Relaxed point defects in In2SnO5 (Cmcm)

Each is one defect in a periodic cell, named by the atoms that it adds and removes. Nearby atoms may have rearranged, and its site needn't be the most stable one. Unless it was free, the lattice is the bulk crystal's, which may come from another functional.

One O vacancy (In20O49Sn10, charge +2), loosely relaxed in r2SCAN:
79
Lattice="0 0 -10.5006 0 10.7266 0 10.0453 5.3633 0" pbc="T T T"
In 0 1.523 -9.827
In 6.004 6.838 -9.801
In 2.006 6.88 -9.788
In 4.043 12.202 -9.801
In 8.04 12.244 -9.788
O 2.021 2.168 -9.626
O 4.007 7.534 -9.585
O 8.025 7.533 -9.628
O 0.001 7.567 -9.58
O 6.04 12.898 -9.585
O 6.049 4.834 -9.28
O 2.098 4.87 -9.254
O 4 10.197 -9.28
O 7.946 10.234 -9.254
O -0.001 10.251 -9.258
O 4.025 2.725 -7.873
O 0 2.774 -7.945
Sn 2.049 3.422 -7.903
Sn 6.023 3.424 -7.873
O 6.021 8.088 -7.872
Sn 0.002 8.802 -7.858
Sn 4.023 8.787 -7.872
Sn 7.996 8.784 -7.904
O 1.997 8.144 -7.847
O 8.05 13.507 -7.847
O 1.932 4.78 -6.451
O 5.961 4.816 -6.454
O 8.112 10.142 -6.453
O 4.083 10.18 -6.454
O 0.001 10.202 -6.277
In -0.001 1.516 -6.195
O 2.004 2.115 -6.205
O 0 7.48 -6.192
O 8.041 7.477 -6.205
O 6.034 12.868 -6.151
O 4.011 7.506 -6.15
In 2.034 6.794 -5.978
In 6.017 6.828 -5.961
In 4.028 12.191 -5.961
In 8.011 12.155 -5.978
In 2.011 3.845 -4.561
In 0.002 8.961 -4.593
In 8.035 9.209 -4.562
In 6.017 3.883 -4.545
In 4.03 9.248 -4.544
O 0.001 2.845 -4.4
O 4.01 3.201 -4.337
O 2.015 8.562 -4.338
O 6.036 8.563 -4.339
O 8.033 13.924 -4.342
O 1.915 5.871 -4.038
O 6.161 5.903 -4.033
O 8.134 11.234 -4.038
O 3.89 11.267 -4.032
O 1.986 2.704 -2.599
Sn 2.019 7.29 -2.621
Sn 6.016 7.312 -2.623
O 0.001 7.99 -2.633
O 4.01 7.966 -2.647
O 8.062 8.067 -2.601
Sn 4.032 12.675 -2.622
Sn 8.028 12.655 -2.622
O 6.038 13.332 -2.648
Sn 0.002 2.164 -2.472
O 0.002 0.533 -1.38
O 1.996 5.918 -1.194
O 6.035 5.905 -1.221
O 4.012 11.268 -1.22
O 8.053 11.282 -1.195
O 4.048 3.214 -0.927
O 1.997 8.592 -0.922
O 6 8.577 -0.927
O 8.05 13.954 -0.922
O 0 3.301 -0.794
In 2.083 3.929 -0.655
In 6.046 3.892 -0.698
In 0.001 9.241 -0.69
In 4.002 9.256 -0.698
In 7.964 9.294 -0.655

One O vacancy (In20O49Sn10, charge +1, atomic moments summing to 0.6 μB), loosely relaxed in r2SCAN:
79
Lattice="0 0 -10.5006 0 10.7266 0 10.0453 5.3633 0" pbc="T T T"
In 0.001 1.5 -9.824
In 6.015 6.837 -9.803
In 2.008 6.858 -9.79
In 4.031 12.201 -9.804
In 8.039 12.222 -9.79
O 2.015 2.16 -9.618
O 0.001 7.54 -9.562
O 4.012 7.521 -9.585
O 8.031 7.523 -9.618
O 6.035 12.884 -9.585
O 2.072 4.843 -9.283
O 6.062 4.828 -9.28
O 3.985 10.191 -9.281
O 7.975 10.206 -9.283
O -0.001 10.225 -9.248
O 4.026 2.73 -7.878
O 0 2.761 -7.922
Sn 2.037 3.424 -7.899
Sn 6.027 3.417 -7.872
O 1.999 8.126 -7.852
O 6.02 8.093 -7.879
Sn 4.019 8.781 -7.872
Sn 8.008 8.786 -7.899
O 8.048 13.49 -7.851
Sn 0.001 8.802 -7.839
O 1.943 4.811 -6.467
O 5.953 4.82 -6.46
O 4.089 10.184 -6.461
O 8.096 10.174 -6.466
O 0.002 10.236 -6.336
O 2.018 2.138 -6.194
O 8.028 7.5 -6.194
In 0 1.541 -6.105
O 4.008 7.511 -6.149
O 0 7.551 -6.13
O 6.038 12.873 -6.149
In 2.009 6.828 -5.955
In 6.016 6.834 -5.961
In 4.03 12.198 -5.961
In 8.037 12.191 -5.955
In 2.018 3.867 -4.564
In 8.028 9.23 -4.563
In 6.026 3.885 -4.544
In 0 9.174 -4.517
In 4.02 9.249 -4.544
O 0 3.01 -4.423
O 4.021 3.21 -4.342
O 2.009 8.579 -4.326
O 6.025 8.573 -4.343
O 8.038 13.941 -4.326
O 1.962 5.884 -4.034
O 6.138 5.904 -4.037
O 8.09 11.248 -4.033
O 3.914 11.267 -4.037
Sn 0.001 1.985 -2.596
O 1.995 2.66 -2.631
Sn 2.013 7.301 -2.618
Sn 6.026 7.311 -2.627
O 0.001 7.987 -2.616
O 4.016 7.97 -2.637
O 8.053 8.021 -2.631
Sn 4.022 12.675 -2.626
Sn 8.034 12.665 -2.618
O 6.031 13.334 -2.636
O 0.003 0.492 -1.288
O 1.979 5.905 -1.206
O 6.009 5.898 -1.222
O 4.038 11.262 -1.222
O 8.069 11.268 -1.206
O 0.002 3.205 -0.9
O 4.03 3.211 -0.921
O 2.009 8.575 -0.904
O 6.017 8.574 -0.922
O 8.039 13.938 -0.903
In 2.037 3.899 -0.695
In 6.035 3.884 -0.697
In 0.002 9.215 -0.669
In 4.013 9.248 -0.699
In 8.011 9.262 -0.695

One Sn vacancy (In20O50Sn9, charge -4), loosely relaxed in r2SCAN:
79
Lattice="0 0 -10.5006 0 10.7266 0 10.0453 5.3633 0" pbc="T T T"
O 0.005 7.275 -10.145
In 10.042 6.721 -9.756
In 6.058 6.833 -9.805
In 1.972 6.891 -9.759
In 3.994 12.198 -9.807
In 8.083 12.27 -9.755
O 4.073 7.522 -9.681
O 5.982 12.887 -9.679
O 1.998 2.158 -9.589
O 8.045 7.547 -9.603
O 2.022 4.828 -9.281
O 5.959 4.816 -9.27
O 4.057 10.179 -9.27
O 8.026 10.207 -9.272
O 9.891 15.527 -9.273
O 4.017 2.708 -7.878
O 0.001 2.767 -7.875
Sn 2.001 3.418 -7.875
Sn 6.049 3.361 -7.875
O 2.157 7.88 -7.882
O 6.03 8.073 -7.875
Sn 3.996 8.721 -7.876
Sn 8.047 8.785 -7.877
O 7.891 13.249 -7.871
O 2.019 4.841 -6.48
O 5.99 4.817 -6.481
O 0.158 10.168 -6.478
O 4.089 10.177 -6.483
O 8.028 10.196 -6.471
O 2.004 2.18 -6.15
O 8.05 7.525 -6.163
O 4.067 7.522 -6.073
O 5.976 12.887 -6.073
In 0.004 1.361 -5.993
In 1.965 6.903 -5.999
In 8.077 12.259 -5.995
In 6.054 6.836 -5.944
In 3.991 12.194 -5.949
O -0.001 7.275 -5.605
In 0.009 9.227 -4.681
In 1.998 3.938 -4.557
In 6.008 3.87 -4.55
In 4.043 9.233 -4.551
In 8.057 9.296 -4.55
O 3.988 3.226 -4.346
O 0.004 3.287 -4.31
O 2.059 8.637 -4.275
O 6.065 8.588 -4.346
O 7.997 14 -4.293
O 2.196 5.93 -4.031
O 6.059 5.902 -4.026
O 9.969 5.926 -4.009
O 3.979 11.263 -4.029
O 7.847 11.29 -4.028
Sn 0.002 1.96 -2.625
O 2.012 2.655 -2.632
Sn 2.003 7.348 -2.624
Sn 6.053 7.33 -2.624
O 0.002 7.968 -2.626
O 4.08 8.004 -2.623
O 8.038 8.021 -2.62
Sn 3.998 12.691 -2.628
Sn 8.046 12.712 -2.629
O 5.97 13.369 -2.629
O 0.082 0.562 -1.241
O 2.2 5.923 -1.225
O 6.075 5.901 -1.224
O 3.995 11.264 -1.225
O 7.854 11.295 -1.222
O 2.054 8.634 -0.959
O 7.991 14.001 -0.976
O 3.986 3.221 -0.905
O 0.001 3.287 -0.942
O 6.062 8.591 -0.906
In 1.994 3.929 -0.701
In 6.006 3.87 -0.7
In 4.042 9.233 -0.701
In 8.053 9.304 -0.695
In 10.043 14.589 -0.57

One Sn vacancy (In20O50Sn9, charge -3, atomic moments summing to 0.9 μB), relaxed in r2SCAN:
79
Lattice="0 0 -10.5006 0 10.7266 0 10.0453 5.3633 0" pbc="T T T"
O 0.009 7.338 -10.056
In 0 1.467 -9.764
In 6.052 6.823 -9.804
In 1.984 6.878 -9.757
In 4.006 12.189 -9.808
O 4.074 7.522 -9.692
In 8.079 12.26 -9.747
O 5.986 12.886 -9.688
O 2.008 2.147 -9.582
O 8.033 7.553 -9.604
O 2.021 4.817 -9.293
O 5.945 4.811 -9.272
O 4.042 10.175 -9.273
O 8.022 10.203 -9.277
O 9.773 15.631 -9.175
O 4.025 2.704 -7.879
O 0.001 2.794 -7.876
Sn 2.023 3.422 -7.875
Sn 6.048 3.364 -7.876
O 2.16 7.887 -7.886
O 6.023 8.068 -7.873
Sn 3.999 8.725 -7.876
Sn 8.025 8.789 -7.876
O 7.889 13.255 -7.867
O 0.268 10.267 -6.578
O 2.025 4.836 -6.474
O 6.003 4.812 -6.478
O 4.102 10.172 -6.48
O 8.029 10.183 -6.458
O 8.041 7.512 -6.17
O 2.016 2.185 -6.148
O 4.063 7.52 -6.064
O 5.974 12.886 -6.061
In 0.003 1.466 -5.987
In 1.97 6.893 -6.005
In 8.065 12.245 -5.997
In 6.043 6.827 -5.944
In 3.997 12.185 -5.949
O 10.04 12.699 -5.693
In 0.008 9.208 -4.729
In 4.042 9.23 -4.552
In 2.003 3.933 -4.546
In 6.009 3.866 -4.548
In 8.052 9.289 -4.533
O 0.004 3.224 -4.333
O 3.987 3.229 -4.318
O 2.042 8.647 -4.299
O 6.066 8.586 -4.326
O 8.011 14.012 -4.311
O 10.001 5.872 -4.059
O 2.137 5.932 -4.031
O 6.049 5.896 -4.026
O 3.977 11.259 -4.03
O 7.899 11.291 -4.026
Sn 0.002 1.901 -2.625
O 1.989 2.61 -2.628
Sn 6.042 7.318 -2.624
Sn 1.988 7.358 -2.625
O 0.003 7.976 -2.626
O 4.055 7.996 -2.625
O 8.061 7.973 -2.622
Sn 4.008 12.68 -2.628
Sn 8.063 12.721 -2.628
O 5.995 13.358 -2.627
O 0.052 0.509 -1.19
O 2.149 5.926 -1.227
O 6.074 5.897 -1.222
O 4.002 11.259 -1.225
O 7.917 11.297 -1.221
O 8.007 14.012 -0.955
O 0.001 3.224 -0.918
O 3.983 3.22 -0.925
O 2.039 8.646 -0.941
O 6.064 8.595 -0.933
In 1.999 3.925 -0.718
In 6.008 3.867 -0.7
In 4.041 9.23 -0.703
In 8.049 9.299 -0.705
In 10.043 14.571 -0.525

One In vacancy (In19O50Sn10, charge -3), loosely relaxed in r2SCAN:
79
Lattice="0 0 -10.5006 0 10.7266 0 10.0453 5.3633 0" pbc="T T T"
In 2.004 6.852 -9.824
In 6.073 6.861 -9.795
In 3.97 12.222 -9.794
In 8.037 12.212 -9.825
O 2.057 2.247 -9.601
O 4.033 7.518 -9.613
O 7.984 7.611 -9.596
O 10.043 12.806 -9.589
O 6.009 12.88 -9.612
O 5.978 4.829 -9.274
O 1.931 4.873 -9.252
O 4.073 10.191 -9.272
O 8.12 10.235 -9.251
O 0.031 10.178 -9.193
Sn 1.97 3.387 -7.904
Sn 6.026 3.396 -7.875
O 2.036 8.053 -7.864
Sn 0 8.758 -7.892
Sn 4.017 8.758 -7.874
Sn 8.075 8.751 -7.901
O 8.008 13.42 -7.868
O 4.055 2.723 -7.831
O 5.988 8.086 -7.828
O 0 2.995 -7.564
O 2.217 4.792 -6.464
O 6.084 4.813 -6.464
O 3.945 10.176 -6.463
O 7.824 10.157 -6.465
O 10.02 15.486 -6.421
O 2.042 2.106 -6.158
O -0.001 7.446 -6.2
O 8.004 7.471 -6.154
O 4 7.504 -6.121
O 6.044 12.869 -6.122
In 0.001 1.459 -6.032
In 2.002 6.798 -5.96
In 6.012 6.838 -5.952
In 4.033 12.2 -5.952
In 8.042 12.164 -5.961
In 2.011 3.847 -4.559
In 8.03 9.214 -4.559
In 6.045 3.872 -4.545
In 3.996 9.233 -4.545
In 10.044 14.634 -4.493
O 4.044 3.208 -4.35
O 5.996 8.572 -4.353
O 10.044 8.573 -4.4
O 1.995 8.559 -4.33
O 8.047 13.927 -4.326
O 0.041 0.572 -4.105
O 1.941 5.882 -4.03
O 5.951 5.889 -4.027
O 8.107 11.25 -4.032
O 4.106 11.252 -4.028
O 2.047 2.578 -2.688
O 7.995 7.951 -2.697
Sn 1.984 7.293 -2.6
Sn 6.022 7.321 -2.624
Sn 10.043 7.328 -2.648
O -0.001 7.966 -2.62
O 3.999 7.986 -2.63
Sn 4.024 12.682 -2.624
Sn 8.06 12.656 -2.598
O 6.045 13.349 -2.63
O 0.001 3.552 -1.319
O 9.964 5.925 -1.342
O 2.148 5.874 -1.215
O 6.017 5.901 -1.216
O 7.892 11.234 -1.216
O 4.01 11.262 -1.216
O 4.018 3.236 -0.947
O 1.992 8.59 -0.904
O 6.028 8.6 -0.947
O 8.05 13.946 -0.896
In 6.028 3.881 -0.698
In 4.018 9.242 -0.696
In 1.941 3.816 -0.634
In 8.107 9.175 -0.633
In 10.044 14.811 -0.589

One In vacancy (In19O50Sn10, charge -2, atomic moments summing to 0.9 μB), relaxed in r2SCAN:
79
Lattice="0 0 -10.5006 0 10.7266 0 10.0453 5.3633 0" pbc="T T T"
In 2.022 6.842 -9.807
In 6.071 6.854 -9.785
In 3.97 12.213 -9.782
In 8.018 12.205 -9.808
O 2.052 2.23 -9.592
O 4.036 7.518 -9.601
O 7.992 7.594 -9.594
O 10.043 12.83 -9.601
O 6.004 12.879 -9.599
O 5.943 4.826 -9.274
O 0.057 10.208 -9.269
O 4.124 10.188 -9.273
O 1.932 4.867 -9.246
O 8.123 10.23 -9.247
Sn 1.967 3.382 -7.893
Sn 6.02 3.404 -7.873
O 2.024 8.082 -7.88
Sn 8.078 8.746 -7.895
Sn 0.003 8.809 -7.905
Sn 4.023 8.766 -7.872
O 8.024 13.459 -7.885
O 4.041 2.723 -7.827
O 6.002 8.088 -7.828
O 0 3.009 -7.546
O 2.233 4.805 -6.473
O 6.101 4.815 -6.46
O 3.922 10.178 -6.459
O 7.807 10.173 -6.476
O 10.028 15.539 -6.417
O 0.001 7.498 -6.198
O 2.037 2.113 -6.124
O 3.998 7.508 -6.131
O 8.008 7.479 -6.125
O 6.048 12.873 -6.134
In -0.001 1.488 -6.005
In 1.998 6.809 -5.975
In 6.008 6.835 -5.953
In 4.037 12.197 -5.951
In 8.049 12.178 -5.975
In 2.039 3.865 -4.577
In 8.003 9.235 -4.577
In 6.049 3.873 -4.545
In 0 9.233 -4.522
In 3.993 9.233 -4.545
O -0.001 3.221 -4.426
O 4.049 3.204 -4.337
O 1.992 8.561 -4.322
O 5.993 8.568 -4.345
O 8.051 13.929 -4.32
O 0.028 0.539 -3.997
O 1.904 5.888 -4.042
O 5.944 5.888 -4.027
O 4.123 11.249 -4.026
O 8.149 11.257 -4.044
O 2.034 2.584 -2.683
Sn 10.042 7.447 -2.68
O 8.007 7.968 -2.691
Sn 1.998 7.283 -2.606
Sn 6.021 7.315 -2.624
O 0 7.975 -2.583
O 4.002 7.98 -2.627
Sn 8.049 12.649 -2.604
Sn 4.028 12.674 -2.622
O 6.045 13.346 -2.624
O 9.907 5.756 -1.581
O 0.001 3.488 -1.233
O 2.143 5.872 -1.212
O 6.06 5.902 -1.214
O 7.892 11.234 -1.214
O 3.956 11.261 -1.213
O 4.016 3.229 -0.949
O 2.012 8.573 -0.9
O 6.03 8.595 -0.948
O 8.034 13.929 -0.887
In 6.017 3.884 -0.693
In 4.031 9.245 -0.692
In 1.966 3.827 -0.619
In 8.08 9.192 -0.621
In 0.004 9.276 -0.583

One interstitial O atom (In20O51Sn10, charge -2), loosely relaxed in r2SCAN:
81
Lattice="0 0 -10.5006 0 10.7266 0 10.0453 5.3633 0" pbc="T T T"
In 0.045 1.511 -9.783
In 6.008 6.858 -9.797
In 8.102 12.199 -9.784
In 4.028 12.264 -9.771
O 2.051 2.253 -9.582
In 2.096 6.62 -9.577
O 0.072 7.531 -9.587
O 8.038 7.518 -9.625
O 4.026 7.598 -9.638
O 6.071 12.901 -9.616
O 1.122 4.73 -9.465
O 6.15 4.84 -9.292
O 0.016 10.212 -9.286
O 4.048 10.243 -9.276
O 7.916 10.188 -9.274
O 4.063 2.768 -7.876
Sn 6.047 3.434 -7.877
Sn 1.948 3.717 -7.879
O 3.042 5.508 -7.881
O 10.013 8.006 -7.877
O 6.036 8.083 -7.876
O 2.037 8.22 -7.878
Sn 0.045 8.802 -7.877
Sn 4.032 8.81 -7.878
Sn 8.061 8.761 -7.876
O 8.074 13.457 -7.876
O 6.141 4.84 -6.461
O 0.011 10.212 -6.467
O 4.032 10.242 -6.478
O 7.915 10.188 -6.478
O 1.123 4.73 -6.293
O 2.051 2.253 -6.17
In 2.097 6.618 -6.185
O 0.074 7.531 -6.166
O 8.039 7.518 -6.13
O 4.025 7.598 -6.116
O 6.071 12.9 -6.139
In 0.045 1.511 -5.97
In 6.009 6.858 -5.955
In 8.103 12.199 -5.97
In 4.028 12.264 -5.984
In 6.067 3.888 -4.553
In 0.067 9.21 -4.569
In 8.039 9.237 -4.567
In 4.014 9.277 -4.563
In 1.951 3.886 -4.524
O 4.025 3.269 -4.341
O 10.01 8.529 -4.27
O 6.032 8.599 -4.346
O 8.083 13.938 -4.335
O 2.041 8.655 -4.236
O 0.03 0.512 -4.052
O 2.225 5.921 -4.091
O 6.032 5.906 -4.034
O 4.063 11.312 -4.048
O 8.09 11.258 -4.041
O 2.015 2.617 -2.628
Sn 2.089 7.31 -2.627
Sn 6.02 7.327 -2.626
Sn 10.018 7.26 -2.627
O 0.034 7.899 -2.626
O 4.071 8.024 -2.626
O 8.005 7.953 -2.627
Sn 4.029 12.715 -2.626
Sn 8.081 12.669 -2.626
O 6.057 13.365 -2.626
O 0.034 0.512 -1.201
O 2.228 5.917 -1.168
O 6.028 5.907 -1.218
O 4.045 11.311 -1.206
O 8.087 11.258 -1.212
O 10.01 8.527 -0.983
O 2.041 8.643 -1.004
O 4.025 3.268 -0.911
O 6.033 8.6 -0.908
O 8.084 13.939 -0.919
In 1.951 3.884 -0.73
In 6.068 3.888 -0.699
In 0.068 9.21 -0.683
In 8.04 9.237 -0.685
In 4.015 9.276 -0.69

One interstitial O atom (In20O51Sn10, charge -1, atomic moments summing to 0.8 μB), loosely relaxed in r2SCAN:
81
Lattice="0 0 -10.5006 0 10.7266 0 10.0453 5.3633 0" pbc="T T T"
In 0.034 1.497 -9.806
In 6.028 6.86 -9.805
In 4.038 12.235 -9.797
In 8.085 12.201 -9.79
O 2.048 2.201 -9.601
In 2.056 6.671 -9.597
O 0.052 7.526 -9.579
O 4.015 7.532 -9.584
O 8.047 7.518 -9.621
O 6.062 12.895 -9.612
O 1.287 4.727 -9.437
O 6.036 4.84 -9.295
O 4.062 10.214 -9.287
O 7.948 10.187 -9.284
O 10.031 15.57 -9.29
O 4.037 2.767 -7.898
Sn 6.043 3.43 -7.883
Sn 1.975 3.589 -7.904
O 10.034 8.021 -7.882
O 6.043 8.094 -7.882
O 2.03 8.201 -7.859
Sn 0.027 8.802 -7.876
Sn 4.037 8.808 -7.868
Sn 8.064 8.768 -7.882
O 8.06 13.466 -7.882
O 3.025 5.472 -7.636
O 6.134 4.839 -6.471
O 0.015 10.214 -6.469
O 4.022 10.247 -6.481
O 7.984 10.193 -6.481
O 1.251 4.81 -6.384
O 2.044 2.269 -6.173
O 0.037 7.544 -6.157
O 6.054 12.898 -6.156
O 8.044 7.525 -6.14
O 4.053 7.608 -6.112
In 0.033 1.505 -5.975
In 2.07 6.786 -6.026
In 6.028 6.858 -5.96
In 8.078 12.208 -5.969
In 4.026 12.26 -5.98
In 6.059 3.896 -4.556
In 0.048 9.229 -4.562
In 4.023 9.283 -4.559
In 8.04 9.25 -4.564
In 1.979 3.884 -4.537
O 4.027 3.26 -4.354
O 2.035 8.568 -4.329
O 6.036 8.609 -4.335
O 10.029 8.559 -4.316
O 8.07 13.951 -4.329
O 0.064 0.529 -4.058
O 2.182 5.896 -4.052
O 4.016 11.308 -4.053
O 6.023 5.914 -4.041
O 8.073 11.271 -4.044
O 2.016 2.627 -2.64
Sn 2.074 7.303 -2.605
Sn 6.024 7.33 -2.632
Sn 10.031 7.283 -2.638
O 0.038 7.934 -2.629
O 4.051 8.031 -2.631
O 8.021 7.969 -2.639
Sn 4.028 12.705 -2.631
Sn 8.07 12.677 -2.628
O 6.046 13.362 -2.632
O 0.04 0.516 -1.223
O 2.231 5.913 -1.162
O 6.054 5.909 -1.225
O 4.039 11.287 -1.223
O 8.092 11.262 -1.219
O 10.021 8.54 -0.976
O 4.024 3.244 -0.914
O 2.033 8.604 -0.949
O 6.028 8.587 -0.905
O 8.07 13.94 -0.917
In 1.97 3.88 -0.755
In 6.054 3.891 -0.708
In 0.051 9.22 -0.688
In 8.04 9.242 -0.697
In 4.011 9.258 -0.692

One interstitial Sn atom (In20O50Sn11, charge +4), loosely relaxed in r2SCAN:
81
Lattice="0 0 -10.5006 0 10.7266 0 10.0453 5.3633 0" pbc="T T T"
In 1.926 6.921 -9.86
In 6.106 6.921 -9.861
In 10.023 6.851 -9.838
In 4.015 12.178 -9.827
In 8.054 12.211 -9.838
O 2.001 2.182 -9.629
O 8.052 7.542 -9.576
O 6.03 12.906 -9.628
O 10.025 12.904 -9.575
O 4.018 10.097 -9.369
O 4.016 7.129 -9.265
O 8.05 10.212 -9.304
O 10.034 15.577 -9.304
O 2.437 4.869 -9.146
O 5.597 4.868 -9.146
O 4.016 2.696 -7.878
Sn 1.95 3.269 -7.878
Sn 6.083 3.268 -7.878
Sn 4.017 5.499 -7.879
O 2.003 8.138 -7.878
O 6.028 8.138 -7.878
O 10.038 8.146 -7.877
Sn 0.004 8.833 -7.878
Sn 4.015 8.803 -7.878
Sn 8.027 8.833 -7.878
O 8.039 13.507 -7.878
O 2.436 4.868 -6.611
O 5.596 4.868 -6.61
O 4.016 7.128 -6.492
O 8.041 10.213 -6.453
O 10.02 15.576 -6.453
O 4.011 10.096 -6.387
O 8.052 7.543 -6.179
O 10.025 12.904 -6.181
O 2.002 2.18 -6.128
O 6.031 12.907 -6.128
In 10.024 6.85 -5.919
In 1.926 6.921 -5.896
In 6.106 6.92 -5.896
In 4.017 12.177 -5.931
In 8.054 12.212 -5.919
In 2.027 3.866 -4.529
In 6.006 3.865 -4.529
In 8.04 9.286 -4.531
In 10.035 14.649 -4.531
O 0.009 3.236 -4.364
O 4.016 3.218 -4.362
O 2.045 8.538 -4.368
O 5.985 8.538 -4.367
In 4.016 9.314 -4.406
O 8.023 13.96 -4.364
O 1.939 5.875 -4.073
O 6.101 5.874 -4.073
O 0.03 0.56 -4.021
O 4.028 11.302 -4.016
O 8.018 11.286 -4.021
Sn 0.005 1.978 -2.629
O 2.019 2.662 -2.629
Sn 1.977 7.269 -2.628
Sn 6.056 7.267 -2.628
O 4.016 7.929 -2.628
O 0.012 8.026 -2.627
O 8.021 8.027 -2.629
Sn 4.017 12.724 -2.628
Sn 8.028 12.703 -2.628
O 6.016 13.388 -2.627
O 0.016 0.561 -1.236
O 1.936 5.875 -1.183
O 6.098 5.874 -1.184
O 4.011 11.302 -1.24
O 8.007 11.286 -1.236
O 0.01 3.235 -0.893
O 4.017 3.218 -0.893
O 2.046 8.538 -0.888
O 5.987 8.538 -0.889
O 8.024 13.959 -0.89
In 4.017 9.313 -0.849
In 2.027 3.866 -0.728
In 6.008 3.865 -0.726
In 8.042 9.286 -0.726
In 10.036 14.65 -0.725

One interstitial Sn atom (In20O50Sn11, charge +2), loosely relaxed in r2SCAN:
81
Lattice="0 0 -10.5006 0 10.7266 0 10.0453 5.3633 0" pbc="T T T"
In 1.971 6.91 -9.868
In 6.064 6.909 -9.87
In 10.015 6.823 -9.829
In 4.016 12.212 -9.817
In 8.063 12.186 -9.828
O 1.992 2.135 -9.593
O 0.001 7.516 -9.59
O 4.017 7.519 -9.619
O 8.032 7.517 -9.591
O 6.04 12.86 -9.593
O 4.016 10.202 -9.304
O 8.055 10.184 -9.298
O 10.021 15.548 -9.296
O 2.182 4.822 -9.227
O 5.847 4.821 -9.228
O 4.017 2.862 -7.878
Sn 1.89 3.291 -7.878
Sn 6.143 3.289 -7.879
Sn 4.016 5.435 -7.875
O 2.024 8.11 -7.879
O 6.009 8.11 -7.879
O 9.993 8.078 -7.878
Sn 0.027 8.792 -7.878
Sn 4.016 8.825 -7.878
Sn 8.004 8.792 -7.879
O 8.086 13.442 -7.878
O 2.195 4.823 -6.529
O 5.844 4.821 -6.53
O 4.012 10.201 -6.451
O 8.053 10.183 -6.46
O 10.017 15.547 -6.46
O 1.993 2.137 -6.163
O 0.001 7.516 -6.167
O 8.033 7.516 -6.167
O 6.04 12.861 -6.164
O 4.017 7.516 -6.14
In 10.016 6.824 -5.929
In 1.97 6.912 -5.887
In 6.065 6.91 -5.887
In 4.016 12.212 -5.94
In 8.063 12.186 -5.929
In 2.011 3.878 -4.538
In 6.022 3.876 -4.539
In 4.016 9.27 -4.52
In 8.05 9.261 -4.531
In 10.027 14.625 -4.532
O 0.011 3.209 -4.363
O 4.016 3.212 -4.363
O 8.021 13.934 -4.364
O 2.003 8.576 -4.338
O 6.029 8.576 -4.337
O 0.002 0.54 -4.024
O 1.966 5.89 -4.042
O 6.067 5.889 -4.042
O 4.021 11.277 -4.032
O 8.04 11.266 -4.023
Sn 0.005 1.956 -2.629
O 2.016 2.648 -2.628
Sn 1.996 7.31 -2.628
Sn 6.037 7.308 -2.629
O 4.016 7.972 -2.628
O 8.045 8.003 -2.629
Sn 4.017 12.682 -2.628
Sn 8.028 12.683 -2.628
O 6.017 13.373 -2.627
O 10.032 13.368 -2.628
O 1.97 5.89 -1.215
O 6.066 5.889 -1.215
O 10.04 5.903 -1.233
O 4.013 11.277 -1.224
O 8.037 11.266 -1.233
O 0.01 3.207 -0.893
O 4.016 3.211 -0.891
O 2.002 8.575 -0.918
O 6.029 8.576 -0.92
O 8.022 13.934 -0.891
In 2.01 3.877 -0.717
In 6.023 3.876 -0.716
In 4.016 9.269 -0.735
In 8.05 9.261 -0.725
In 10.027 14.625 -0.723

One interstitial Sn atom (In20O50Sn11, charge +3, atomic moments summing to 0.7 μB), loosely relaxed in r2SCAN:
81
Lattice="0 0 -10.5006 0 10.7266 0 10.0453 5.3633 0" pbc="T T T"
In 1.923 6.918 -9.861
In 6.109 6.916 -9.862
In 10.022 6.85 -9.838
In 4.016 12.179 -9.823
In 8.057 12.21 -9.839
O 1.999 2.169 -9.627
O 8.053 7.547 -9.583
O 6.034 12.891 -9.625
O 10.025 12.908 -9.582
O 4.019 10.098 -9.372
O 4.016 7.128 -9.267
O 8.067 10.211 -9.302
O 10.016 15.577 -9.301
O 2.4 4.865 -9.159
O 5.63 4.863 -9.159
O 4.016 2.702 -7.878
Sn 1.947 3.262 -7.878
Sn 6.086 3.261 -7.878
Sn 4.017 5.472 -7.878
O 2.003 8.14 -7.878
O 6.03 8.139 -7.878
O 10.035 8.133 -7.877
Sn 0.003 8.827 -7.879
Sn 4.016 8.808 -7.878
Sn 8.028 8.828 -7.878
O 8.043 13.491 -7.879
O 2.403 4.865 -6.598
O 5.632 4.863 -6.598
O 4.016 7.129 -6.491
O 8.058 10.212 -6.455
O 10.002 15.576 -6.456
O 4.012 10.098 -6.385
O 8.053 7.547 -6.174
O 10.026 12.909 -6.175
O 1.999 2.167 -6.131
O 6.035 12.892 -6.131
In 10.022 6.849 -5.918
In 1.924 6.918 -5.895
In 6.108 6.915 -5.896
In 4.017 12.179 -5.933
In 8.057 12.211 -5.917
In 2.026 3.872 -4.536
In 6.006 3.87 -4.537
In 8.04 9.283 -4.531
In 10.035 14.644 -4.532
O 0.009 3.238 -4.364
O 4.016 3.225 -4.365
O 2.042 8.552 -4.362
O 5.99 8.55 -4.362
In 4.016 9.317 -4.403
O 8.021 13.963 -4.364
O 1.921 5.88 -4.068
O 6.118 5.878 -4.069
O 0.043 0.558 -4.02
O 4.027 11.307 -4.014
O 8.009 11.285 -4.019
Sn 0.009 1.982 -2.628
O 2.017 2.668 -2.628
Sn 1.97 7.277 -2.628
Sn 6.062 7.276 -2.629
O 4.016 7.917 -2.628
O 0.003 8.025 -2.627
O 8.028 8.026 -2.628
Sn 4.017 12.732 -2.628
Sn 8.024 12.707 -2.628
O 6.016 13.394 -2.628
O 0.027 0.559 -1.236
O 1.921 5.88 -1.188
O 6.116 5.878 -1.189
O 4.011 11.307 -1.242
O 7.997 11.285 -1.237
O 0.009 3.238 -0.892
O 4.016 3.224 -0.889
O 2.042 8.551 -0.893
O 5.99 8.55 -0.894
In 4.016 9.317 -0.853
O 8.023 13.962 -0.89
In 2.025 3.871 -0.721
In 6.007 3.87 -0.72
In 8.04 9.283 -0.726
In 10.036 14.645 -0.725
